Relaxed structures: I4/mcm Ir3Si(001) on Fm-3m Cu(100)

1 cell of Ir3Si(001) on 4 of Cu(100), with [010] along [011]; the film is strained by −3.4% and −3.4% in the plane and +2.6% along its normal. The learned potential PET-MAD placed the film on the substrate, for up to three pairs of terminations. DFT then relaxed up to 6 Å on each side of the interface, with the rest of the substrate held and the rest of the film rigid, and the same atoms of each slab alone.

The interface (28 Cu, 18 Ir and 6 Si atoms), relaxed in r2SCAN+rVV10:
52
Lattice="5.0479 0 0 0 5.0479 0 0 0 35.84" pbc="T T F"
Cu 0 2.523 6.534
Cu 2.524 2.523 6.534
Cu 0 5.047 6.534
Cu 2.524 5.047 6.534
Cu 1.261 1.261 8.252
Cu 3.785 1.261 8.252
Cu 1.261 3.784 8.252
Cu 3.785 3.784 8.252
Cu 0.001 0.001 10.03
Cu 2.525 0.001 10.03
Cu 0.001 2.525 10.03
Cu 2.525 2.525 10.03
Cu 1.262 1.262 11.784
Cu 3.786 1.262 11.784
Cu 1.262 3.786 11.784
Cu 3.786 3.786 11.784
Cu 0 0 13.544
Cu 2.524 2.524 13.544
Cu 2.524 0 13.554
Cu 0 2.524 13.554
Cu 1.267 1.257 15.321
Cu 3.791 1.267 15.321
Cu 1.256 3.781 15.321
Cu 3.78 3.791 15.322
Cu 2.523 0.001 17.026
Cu 0 2.523 17.026
Cu 5.047 0 17.173
Cu 2.524 2.525 17.173
Ir 1.577 0.946 19.145
Ir 4.101 1.58 19.146
Ir 0.944 3.47 19.146
Ir 3.467 4.104 19.146
Si 2.522 0.002 21.144
Si 5.046 2.526 21.144
Ir 5.046 0.001 21.155
Ir 2.523 2.525 21.155
Ir 3.463 0.941 23.186
Ir 0.939 1.585 23.185
Ir 4.106 3.466 23.186
Ir 1.582 4.109 23.185
Ir 0.002 0.003 25.24
Si 2.52 0.004 25.228
Ir 2.52 2.524 25.235
Si 5.045 2.527 25.227
Ir 1.576 0.946 27.264
Ir 4.099 1.581 27.255
Ir 0.945 3.471 27.26
Ir 3.467 4.104 27.253
Ir 5.034 0.001 29.293
Ir 2.532 2.527 29.294
Si 0.009 2.519 29.367
Si 2.511 5.044 29.367

The strained slab of I4/mcm Ir3Si(001) alone (18 Ir and 6 Si atoms), relaxed in r2SCAN+rVV10:
24
Lattice="5.0479 0 0 0 5.0479 0 0 0 24" pbc="T T F"
Ir 1.614 0.908 6.873
Ir 4.138 1.622 6.872
Ir 0.902 3.432 6.873
Ir 3.426 4.146 6.872
Si 2.521 0.004 8.887
Ir 5.044 0.004 8.86
Ir 2.522 2.528 8.86
Si 5.043 2.528 8.887
Ir 3.462 0.945 10.907
Ir 0.937 1.588 10.905
Ir 4.104 3.469 10.907
Ir 1.58 4.112 10.905
Si 2.518 0.007 12.953
Ir 5.047 0.006 12.964
Ir 2.518 2.527 12.96
Si 5.043 2.53 12.951
Ir 1.573 0.949 14.989
Ir 4.097 1.583 14.979
Ir 0.943 3.474 14.985
Ir 3.465 4.107 14.978
Ir 5.032 0.004 17.017
Ir 2.53 2.53 17.018
Si 0.007 2.522 17.091
Si 2.509 5.047 17.092

The interface (28 Cu, 18 Ir and 6 Si atoms), relaxed in r2SCAN+rVV10:
52
Lattice="5.0479 0 0 0 5.0479 0 0 0 35.84" pbc="T T F"
Cu 0 2.523 6.644
Cu 2.524 2.523 6.644
Cu 0 5.047 6.644
Cu 2.524 5.047 6.644
Cu 1.261 1.261 8.362
Cu 3.785 1.261 8.362
Cu 1.261 3.784 8.362
Cu 3.785 3.784 8.362
Cu 0.001 0.001 10.14
Cu 2.525 0.001 10.14
Cu 0.001 2.525 10.14
Cu 2.525 2.525 10.14
Cu 1.262 1.262 11.894
Cu 3.786 1.262 11.894
Cu 1.262 3.786 11.894
Cu 3.786 3.786 11.894
Cu 0.001 0 13.653
Cu 2.524 0.001 13.652
Cu 0 2.524 13.653
Cu 2.524 2.524 13.653
Cu 1.264 1.262 15.449
Cu 3.786 1.263 15.398
Cu 1.263 3.787 15.398
Cu 3.786 3.787 15.449
Cu 5.035 0.015 17.201
Cu 0.015 2.539 17.2
Cu 2.538 2.511 17.204
Cu 2.511 5.035 17.205
Ir 1.255 1.264 19.134
Si 3.781 1.264 19.112
Si 1.27 3.792 19.112
Ir 3.794 3.784 19.134
Ir 2.848 0.324 21.187
Ir 4.726 2.201 21.194
Ir 2.202 2.848 21.188
Ir 0.325 4.725 21.193
Ir 1.265 1.262 23.232
Si 3.786 1.26 23.227
Si 1.262 3.783 23.227
Ir 3.784 3.785 23.231
Ir 4.733 0.315 25.285
Ir 2.841 2.209 25.288
Ir 0.316 2.841 25.289
Ir 2.209 4.732 25.285
Ir 1.262 1.258 27.31
Si 3.791 1.26 27.299
Si 1.268 3.783 27.301
Ir 3.787 3.787 27.31
Ir 2.865 0.341 29.293
Ir 4.707 2.179 29.294
Ir 2.183 2.864 29.298
Ir 0.342 4.702 29.295

The strained slab of I4/mcm Ir3Si(001) alone (18 Ir and 6 Si atoms), relaxed in r2SCAN+rVV10:
24
Lattice="5.0479 0 0 0 5.0479 0 0 0 24" pbc="T T F"
Si 4.004 1.128 6.903
Ir 1.498 1.252 6.946
Si 1.044 3.646 6.91
Ir 3.551 3.788 6.946
Ir 4.74 2.212 8.897
Ir 0.311 4.736 8.905
Ir 2.845 0.332 9.083
Ir 2.208 2.855 9.078
Ir 1.221 1.274 11.034
Si 3.808 1.321 11.046
Si 1.245 3.844 11.046
Ir 3.831 3.793 11.033
Ir 4.734 0.32 13.093
Ir 2.842 2.214 13.097
Ir 0.317 2.846 13.098
Ir 2.211 4.737 13.094
Ir 1.264 1.263 15.119
Si 3.792 1.266 15.108
Si 1.27 3.788 15.11
Ir 3.789 3.792 15.118
Ir 2.866 0.346 17.102
Ir 4.708 2.184 17.103
Ir 2.184 2.87 17.107
Ir 0.343 4.707 17.104
